Relaxed structures from a DFT study of randomly placed interstitial C atoms in W (Im-3m); 3.0 per 100 lattice sites

They can include metastable forms, forms that only their symmetry keeps from distorting, and reference structures, such as a clean host or a free molecule. Many lattices were held, and may come from another functional. Learned potentials proposed many of the starting structures, and made any amorphous part.

A periodic cell (6 C and 200 W atoms), relaxed in PBEsol with the lattice free:
206
Lattice="-3.1425 -6.3033 -12.7257 3.1495 -12.5952 6.3553 -14.1793 -1.5698 4.7787" pbc="T T T"
W -4.72 -7.871 -11.14
W -6.294 -9.451 -9.567
W -3.147 -9.455 -9.56
W -6.299 -6.319 -9.541
W -3.148 -6.323 -9.542
W -7.87 -11.033 -7.989
W -4.73 -11.037 -7.966
W -7.882 -7.907 -7.959
W -4.727 -7.913 -7.971
W -1.571 -7.89 -7.965
W -1.601 -14.198 -7.921
W -1.613 -10.998 -7.905
W -14.184 -7.879 -7.92
W -11.024 -7.896 -7.923
W -4.73 -4.776 -7.937
W 0.006 -18.878 -6.355
W -6.324 -15.71 -6.354
C -7.865 -14.174 -6.358
W -12.615 -12.629 -6.387
W -9.407 -12.627 -6.373
W -6.324 -12.644 -6.368
W -15.75 -9.465 -6.357
W -12.605 -9.478 -6.353
W -9.455 -9.487 -6.364
W -6.315 -9.499 -6.381
W -3.166 -9.474 -6.373
W -6.334 -6.377 -6.392
W -3.131 -6.363 -6.398
W -3.155 -15.748 -6.336
W -3.163 -12.62 -6.345
W -12.606 -6.323 -6.31
W -9.459 -6.331 -6.343
W -4.712 -17.325 -4.754
W -1.572 -17.329 -4.753
W -4.735 -11.061 -4.787
W -14.176 -11.024 -4.753
W -11.024 -11.026 -4.769
W -7.881 -11.041 -4.763
W -1.594 -11.046 -4.775
W -4.741 -7.975 -4.792
W -14.174 -7.896 -4.753
W -11.029 -7.894 -4.76
W -7.894 -7.917 -4.779
W -1.598 -7.899 -4.797
W -4.732 -5.096 -4.784
W -7.872 -4.769 -4.769
W -1.587 -4.729 -4.786
W -7.833 -17.307 -4.676
W -4.72 -14.195 -4.738
W -1.585 -14.192 -4.722
W -10.993 -14.139 -4.749
W -14.227 -14.117 -4.45
W -7.871 -14.18 -4.4
W -12.568 -15.779 -3.494
W -6.273 -12.584 -3.156
W -3.152 -12.608 -3.184
W -12.607 -9.455 -3.173
W -9.468 -9.454 -3.187
W -6.316 -9.467 -3.202
W -3.164 -9.463 -3.202
W -0.049 -9.476 -3.228
W -12.595 -6.309 -3.153
W -9.459 -6.301 -3.177
W -6.339 -6.345 -3.17
W -3.14 -6.34 -3.173
W -6.26 -3.14 -3.214
W -3.191 -3.126 -3.218
W -9.45 -18.911 -3.068
W -6.289 -18.912 -3.146
W -9.471 -15.779 -3.119
W -6.262 -15.779 -3.109
W -3.141 -15.77 -3.148
W -0.028 -15.785 -3.097
W -12.584 -12.572 -3.149
W -9.476 -12.576 -3.129
W -0.03 -12.573 -3.114
W -15.75 -6.31 -3.141
W -4.715 -17.351 -1.573
W -4.709 -14.191 -1.579
W -1.576 -14.157 -1.564
W -14.185 -11.042 -1.58
W -11.038 -11.023 -1.572
W -7.884 -11.026 -1.612
W -4.722 -11.013 -1.627
W -1.591 -11 -1.601
W -14.179 -7.883 -1.595
W -11.034 -7.873 -1.598
W -7.895 -7.872 -1.616
W -4.746 -7.878 -1.632
W -1.654 -7.865 -1.607
W -14.186 -4.709 -1.555
W -11.023 -4.702 -1.579
W -7.88 -4.697 -1.605
W -4.731 -4.726 -1.608
W -1.598 -4.693 -1.612
W -1.582 -1.552 -1.585
W -14.152 -17.289 -1.547
W -11.072 -17.309 -1.538
W -7.887 -17.342 -1.537
C -12.612 -15.751 -1.544
W -14.155 -14.222 -1.498
W -11.075 -14.214 -1.538
W -7.892 -14.202 -1.505
W -6.292 -12.611 -0.096
W -3.158 -12.552 -0.05
W -6.285 -9.436 -0.063
W -6.28 -15.773 0.011
W -3.103 -15.776 0.037
W -12.611 -12.603 0.034
W -9.459 -12.608 -0.01
W 0.041 -12.534 -0.011
W -12.636 -9.452 -0.019
W -9.437 -9.442 -0.043
W -3.14 -9.423 -0.032
W -0.023 -9.439 0.014
W -12.615 -6.282 -0.011
W -9.45 -6.274 -0.025
W -6.299 -6.27 -0.046
W -3.149 -6.268 -0.026
W -0.041 -6.249 -0.015
W -9.446 -3.134 0.023
W -6.296 -3.127 -0.025
W -3.156 -3.123 -0.027
W -0.007 -3.125 -0.013
W -12.6 -18.908 0.054
W -9.46 -15.773 0.061
W -0.036 -15.75 0.05
W -12.604 -15.752 0.408
W -4.683 -14.184 1.542
W -7.852 -11.035 1.47
W -4.683 -10.983 1.509
W -11.029 -7.892 1.506
W -14.229 -7.833 1.539
W -7.83 -7.828 1.501
W -4.705 -7.839 1.475
W -4.716 -4.694 1.548
W -7.866 -17.338 1.613
C -1.58 -15.746 1.596
W -7.883 -14.211 1.571
W 1.581 -14.122 1.613
W -1.563 -13.799 1.595
W -11.024 -11 1.584
W -1.548 -10.929 1.586
W -1.557 -7.827 1.565
W -14.208 -4.689 1.584
W -11.036 -4.72 1.575
W -7.87 -4.691 1.561
W -1.556 -4.691 1.572
W -4.722 -1.566 1.588
W -10.997 -17.356 1.677
W -10.995 -14.132 1.661
W -7.839 -1.594 1.653
W -6.272 -12.603 2.814
C -11.01 -9.502 3.032
W -9.058 -9.46 3.135
W -6.225 -9.472 3.077
W -12.966 -9.442 3.135
W -3.102 -9.446 3.125
W -12.649 -6.254 3.129
W -9.407 -6.264 3.12
W -6.297 -6.256 3.106
W -3.119 -6.26 3.118
W -9.433 -15.738 3.222
W -6.276 -15.749 3.161
W -12.603 -12.572 3.19
W -9.395 -12.585 3.161
W -3.163 -12.538 3.186
W 0.031 -12.528 3.219
W 0.012 -9.422 3.188
W -0.003 -6.284 3.193
W -9.453 -3.153 3.203
W -6.293 -3.154 3.179
W -12.618 -3.14 3.194
W -12.593 -15.733 3.294
W -11.021 -7.904 4.362
W -4.717 -7.874 4.409
W -10.996 -10.978 4.705
W -7.812 -7.839 4.742
W -11.031 -4.727 4.739
W -10.99 -14.127 4.788
W -7.816 -14.126 4.785
W -4.745 -14.131 4.771
W -1.587 -14.125 4.771
C -6.261 -12.597 4.773
W -7.79 -11.07 4.802
W -4.752 -11.05 4.773
W -1.586 -10.992 4.789
W 1.581 -11.005 4.793
W -1.575 -7.867 4.752
W -7.872 -4.723 4.766
W -12.573 -9.384 6.343
W -9.45 -9.381 6.282
C -11.01 -7.848 6.315
W -12.565 -6.311 6.348
W -9.453 -15.718 6.37
W -9.443 -12.567 6.372
W -3.143 -12.566 6.4
W -0.001 -12.576 6.37
W -12.581 -12.545 6.362
W -6.252 -9.392 6.382
W -6.266 -12.591 6.731
W -11.054 -11.02 7.923
W -7.894 -14.195 8.007
W -11.024 -14.142 7.966
W -7.863 -11.029 7.967
W -9.46 -12.598 9.557

A periodic cell (6 C and 200 W atoms), relaxed in PBEsol with the lattice free:
206
Lattice="0.0031 -6.2914 -12.6361 -12.685 -6.2946 3.1637 -6.3471 12.5998 -6.325" pbc="T T T"
W -7.957 4.719 -17.387
W -12.686 3.141 -15.805
W -6.35 3.103 -15.844
W -9.557 3.159 -15.789
W -6.348 6.281 -15.81
W -17.418 -1.571 -14.219
W -14.242 -1.563 -14.204
W -4.782 -1.564 -14.207
W -17.427 1.548 -14.222
W -14.253 1.555 -14.225
W -11.109 1.573 -14.223
W -7.951 1.59 -14.205
W -4.737 1.586 -14.23
W -11.088 4.729 -14.228
W -7.922 4.726 -14.223
W -4.753 4.714 -14.231
W -11.098 -1.564 -14.144
W -7.93 -1.559 -13.873
W -3.222 -3.188 -12.66
W -12.685 3.137 -12.657
W -9.513 3.169 -12.651
W -6.338 3.164 -12.665
W -9.543 6.31 -12.652
W -6.318 6.3 -12.654
W -6.358 9.432 -12.652
W -15.824 -6.326 -12.598
W -9.476 -6.316 -12.566
W -6.341 -6.285 -12.632
W -6.324 -3.159 -12.584
W -15.805 -3.114 -12.598
W -15.853 -0.01 -12.637
W -12.682 0.004 -12.626
W -9.538 0.043 -12.586
W -3.219 0.022 -12.65
W -6.327 0.052 -12.614
W -15.813 3.095 -12.622
W -12.697 -6.329 -12.539
W -12.694 -3.113 -12.547
W -9.504 -3.129 -12.502
W -7.906 -7.879 -11.051
W -4.776 -7.861 -11.063
W -1.615 -4.75 -11.054
W -1.962 -1.599 -11.052
W -17.445 1.546 -11.071
W -14.267 1.555 -11.068
W -11.108 1.588 -11.081
W -7.923 1.62 -11.062
W -4.755 1.595 -11.056
W -14.269 4.705 -11.068
W -11.151 4.712 -11.114
W -4.698 4.708 -11.095
W -7.919 4.776 -11.065
W -14.3 -7.895 -11.027
W -11.073 -7.89 -11.027
W -14.254 -4.728 -11.008
W -7.912 -4.715 -11.007
W -4.767 -4.738 -11.045
W -14.265 -1.566 -11.031
W -11.101 -1.562 -10.996
W -4.838 -1.566 -11.03
W -7.933 -1.546 -10.961
W -7.931 7.858 -11.042
W -11.099 -4.733 -10.934
W -9.465 -9.493 -9.503
W -9.457 -6.286 -9.471
W -6.326 -6.3 -9.467
W -3.174 -6.309 -9.471
W -15.845 -3.149 -9.469
W -15.839 -0.004 -9.49
W -12.685 0.001 -9.49
W -9.507 0.029 -9.482
W -6.342 0.032 -9.469
W -15.861 3.143 -9.492
W -12.716 3.154 -9.513
W -9.536 3.179 -9.53
W -6.291 3.179 -9.502
W -12.791 6.322 -9.499
W -9.885 6.329 -9.521
C -7.926 6.333 -9.526
W -5.967 6.323 -9.47
W -6.329 9.45 -9.473
W -12.693 -9.446 -9.437
W -12.688 -6.357 -9.41
W -12.68 -3.168 -9.418
W -3.225 -3.189 -9.438
W -9.51 -3.142 -9.411
W -6.346 -3.142 -9.444
W -3.222 0.025 -9.438
W -11.108 1.598 -8.004
W -7.898 1.624 -7.961
W -11.18 4.724 -7.951
W -7.908 4.796 -8.042
W -7.952 7.86 -7.973
C -12.695 -7.924 -7.895
W -10.743 -7.913 -7.895
W -7.839 -7.889 -7.905
W -11.078 -4.758 -7.858
W -14.288 -4.735 -7.878
W -7.913 -4.712 -7.877
W -4.767 -4.727 -7.884
W -1.588 -4.743 -7.885
W -14.253 -1.588 -7.897
W -11.09 -1.555 -7.894
W -7.92 -1.555 -7.877
W -4.781 -1.564 -7.877
W -1.628 -1.608 -7.884
W -17.395 1.602 -7.932
W -14.276 1.586 -7.935
W -4.732 1.588 -7.892
W -17.462 4.709 -7.894
W -14.305 4.738 -7.912
W -4.662 4.709 -7.892
W -11.202 7.933 -7.914
W -9.506 3.186 -6.464
W -12.732 -6.388 -6.362
W -12.703 0.025 -6.394
W -9.45 0.046 -6.393
W -12.734 3.198 -6.388
W -6.284 3.168 -6.376
W -9.638 6.326 -6.426
W -9.586 9.494 -6.374
W -12.697 -9.453 -6.346
W -9.442 -6.322 -6.307
W -6.349 -6.29 -6.324
W -12.642 -3.169 -6.273
W -15.806 -3.147 -6.309
W -9.55 -3.136 -6.269
W -6.376 -3.121 -6.309
W -3.193 -3.15 -6.307
W -15.756 0.008 -6.332
W -6.334 0.032 -6.321
W -3.181 0 -6.301
W -3.118 3.142 -6.313
W -15.849 3.169 -6.329
W -15.883 6.299 -6.32
W -12.743 6.321 -6.34
W -6.258 6.376 -6.34
W -6.337 9.426 -6.296
W -6.354 12.579 -6.317
W -11.085 1.677 -5.102
W -7.949 4.764 -5.149
W -4.827 -4.672 -4.773
W -14.229 1.61 -4.762
W -7.91 1.634 -4.805
W -4.703 4.729 -4.762
W -11.123 4.753 -4.805
W -14.299 7.866 -4.757
W -11.201 7.883 -4.755
W -8.3 7.875 -4.817
C -6.341 7.856 -4.757
W -11.088 -7.97 -4.738
W -11.125 -5.089 -4.733
W -14.264 -4.753 -4.722
W -7.95 -4.717 -4.732
C -11.1 -3.137 -4.731
W -14.222 -1.559 -4.73
W -1.606 -1.597 -4.724
W -7.94 -1.512 -4.731
W -4.78 -1.546 -4.737
W -11.079 -1.194 -4.738
W -17.335 1.623 -4.722
W -4.755 1.596 -4.74
W -1.587 1.566 -4.729
W -17.445 4.732 -4.735
W -14.268 4.747 -4.747
W -4.381 7.879 -4.734
W -12.636 -3.136 -3.174
W -9.564 -3.109 -3.184
W -6.404 -3.107 -3.17
W -3.223 -3.13 -3.173
W -15.744 -0.005 -3.174
W -3.191 0.001 -3.159
W -6.368 0.055 -3.161
W -3.188 3.141 -3.162
W -15.769 3.19 -3.174
W -12.62 3.156 -3.152
W -9.498 3.183 -3.16
W -6.388 3.215 -3.181
C -7.934 4.754 -3.195
W -9.532 6.24 -3.151
W -15.853 6.289 -3.163
W -12.675 6.282 -3.164
W -6.393 6.308 -3.228
W -12.731 -6.356 -3.126
W -9.522 -6.338 -3.122
W -12.636 0.101 -3.105
W -9.504 0.127 -3.114
C -11.06 1.653 -3.148
W -11.118 -4.744 -1.571
W -7.973 -4.702 -1.582
W -14.236 -1.581 -1.555
W -1.594 -1.591 -1.585
W -7.946 -1.546 -1.575
W -4.79 -1.542 -1.596
W -4.777 1.578 -1.593
W -1.597 1.555 -1.58
W -11.096 -1.548 -1.526
W -14.174 1.59 -1.522
W -7.92 1.605 -1.515
W -11.078 1.594 -1.196
W -12.699 -6.312 0.016
W -12.689 -3.165 0.018
W -9.527 -3.157 -0.01
W -6.378 -3.127 -0.009
W -3.184 -0.005 -0.005
W -11.115 -4.737 1.582

A periodic cell (6 C and 200 W atoms), relaxed in PBEsol with the lattice free:
206
Lattice="0.0015 12.684 6.279 0.0001 6.3429 -12.5599 -15.8488 -0.0015 -0.0006" pbc="T T T"
W -14.243 7.908 -10.986
W -11.08 7.922 -10.983
W -7.904 7.918 -10.954
W -4.808 7.946 -10.95
W -1.571 7.892 -10.989
W -3.194 6.268 -9.477
W -6.339 5.957 -9.447
W -15.814 6.276 -9.445
W -12.663 6.324 -9.414
W -9.512 6.307 -9.418
C -6.332 7.905 -9.433
W -15.828 9.468 -9.362
W -12.678 9.492 -9.41
W -9.541 9.519 -9.419
W -3.102 9.594 -9.411
W -6.424 9.854 -9.372
W -1.611 7.562 -7.872
W -11.083 7.912 -7.853
W -7.891 7.907 -7.884
W -4.797 7.904 -7.909
C -1.58 9.519 -7.877
W -11.107 11.088 -7.851
W -1.513 11.468 -7.853
W -5.117 14.215 -7.866
W -11.101 14.285 -7.85
C -3.16 14.261 -7.869
W -1.202 14.344 -7.861
W -14.256 4.712 -7.85
W -7.948 4.701 -7.82
W -4.737 4.684 -7.827
W -1.584 4.66 -7.846
W -11.095 4.751 -7.84
W -14.248 7.877 -7.842
W -14.219 11.105 -7.824
W -8.011 11.137 -7.814
W -4.801 11.145 -7.83
W -14.155 14.302 -7.825
W -8.036 14.279 -7.846
W -3.144 9.507 -6.36
W -9.51 3.17 -6.255
W -15.822 6.287 -6.265
W -12.673 6.33 -6.281
W -9.512 6.332 -6.289
W -6.345 6.306 -6.293
W -3.196 6.29 -6.262
W -12.687 9.496 -6.281
W -9.512 9.482 -6.29
W -6.336 9.512 -6.286
W -0.028 9.499 -6.312
W -12.633 12.68 -6.265
W -9.528 12.68 -6.265
W -3.209 12.742 -6.307
W -3.129 15.79 -6.312
W -12.655 15.873 -6.267
W -9.538 15.867 -6.285
W -15.78 12.706 -6.218
W -6.412 12.653 -6.236
W -6.425 15.824 -6.24
W -15.771 15.902 -6.242
W -1.634 11.081 -4.753
W -4.734 17.355 -4.754
W -14.257 4.746 -4.706
W -1.577 4.741 -4.702
W -11.097 4.752 -4.71
W -7.933 4.76 -4.713
W -4.76 4.762 -4.695
W -14.268 7.931 -4.718
W -11.095 7.912 -4.725
W -7.92 7.917 -4.741
W -4.761 7.92 -4.744
W -1.591 7.897 -4.728
W -14.254 11.109 -4.667
W -11.051 11.055 -4.734
W -7.926 11.068 -4.701
W -4.769 11.073 -4.72
W -14.22 14.24 -4.653
W -7.954 14.248 -4.691
W -4.798 14.237 -4.7
W -11.052 14.295 -4.727
W -1.587 14.293 -4.724
W -14.238 17.431 -4.7
W -11.093 17.449 -4.705
W -7.968 17.397 -4.731
W -1.578 17.422 -4.721
W -6.372 3.222 -3.151
W -15.838 6.349 -3.153
W -12.679 6.347 -3.155
W -9.523 6.348 -3.162
W -6.348 6.362 -3.166
W -12.654 9.507 -3.151
W -9.496 9.498 -3.151
W -6.34 9.501 -3.157
W -3.185 9.498 -3.171
W -0.024 9.508 -3.166
W -15.835 3.172 -3.135
W -12.676 3.17 -3.143
W -9.522 3.176 -3.139
W -3.139 3.223 -3.131
W -3.162 6.352 -3.128
W -6.345 12.643 -3.119
C -14.259 12.678 -3.138
W -12.311 12.677 -3.13
W -9.43 12.663 -3.124
W -3.258 12.664 -3.147
W -0.361 12.666 -3.132
W -6.349 15.747 -3.124
W -9.502 15.836 -3.124
W -3.184 15.815 -3.149
W -0.009 15.837 -3.128
W -12.642 15.851 -3.127
W -14.258 1.58 -1.578
W -11.093 1.587 -1.567
W -7.937 1.61 -1.552
W -1.583 1.616 -1.555
W -14.237 4.762 -1.581
W -11.101 4.761 -1.583
W -7.962 4.787 -1.589
W -1.539 4.784 -1.563
W -4.773 4.86 -1.572
W -11.098 7.93 -1.588
W -7.938 7.946 -1.602
W -4.754 7.948 -1.585
W -1.583 7.931 -1.58
W -14.254 7.958 -1.598
W -14.265 11.132 -1.606
W -7.911 11.087 -1.561
W -4.766 11.084 -1.559
W -14.265 14.223 -1.592
W -4.75 1.964 -1.518
W -11.041 11.068 -1.543
W -1.641 11.056 -1.547
W -7.913 14.249 -1.542
W -4.76 14.241 -1.545
W -11.044 14.292 -1.529
W -1.638 14.262 -1.532
W -6.418 6.412 -0.058
W -12.668 0.004 0.003
W -9.504 0.008 0.002
W -0.002 0.003 -0.004
W -15.789 3.145 -0.009
W -12.668 3.162 -0.005
W -9.54 3.171 -0.004
W -6.432 3.23 0.007
W -3.149 6.343 0.033
W -15.775 6.39 -0.046
W -12.663 6.355 -0.023
W -9.551 6.364 -0.03
W -15.834 9.535 -0.027
W -12.671 9.533 -0.02
W -9.519 9.523 -0.006
W -6.351 9.528 -0.015
W -3.171 9.492 0.009
W -12.65 12.688 0.003
W -9.489 12.687 0.02
W -6.336 12.677 0.03
W -3.193 12.667 0.033
W -0.027 12.685 0.006
W -15.845 15.833 0.008
W -12.675 15.846 0.007
W -6.34 15.83 0.02
W -3.172 15.835 0.027
W -3.116 3.255 0.093
W -8.061 4.802 1.537
W -5.088 4.863 1.523
W -4.817 7.946 1.542
W -14.2 7.963 1.546
W -7.997 7.96 1.536
W -1.502 7.956 1.546
W -14.251 11.126 1.542
W -14.161 4.75 1.565
W -11.111 4.755 1.561
C -3.135 4.799 1.62
W -1.184 4.805 1.581
W -11.104 7.945 1.557
W -11.091 11.114 1.57
W -7.934 11.118 1.569
W -4.758 11.077 1.581
W -1.583 11.104 1.574
W -14.263 14.264 1.561
W -11.089 14.271 1.583
W -7.922 14.273 1.595
W -4.756 14.288 1.601
W -1.588 14.263 1.591
W -15.683 6.404 3.118
W -12.642 6.35 3.142
W -9.566 6.365 3.133
W -6.492 6.42 3.104
W -3.181 6.397 3.11
W -3.126 9.441 3.127
W -12.657 9.545 3.132
W -9.541 9.539 3.133
W -6.431 9.528 3.086
W -15.768 9.576 3.097
W -12.672 12.7 3.135
W -9.503 12.699 3.15
W -0.004 12.7 3.139
W -6.312 12.706 3.185
W -3.2 12.672 3.187
W -4.764 10.746 4.702
W -14.237 11.124 4.706
W -11.09 11.117 4.711
W -7.947 11.095 4.709
W -1.545 11.104 4.709
C -4.763 12.695 4.722
W -6.312 12.667 6.246
W -3.198 12.691 6.244
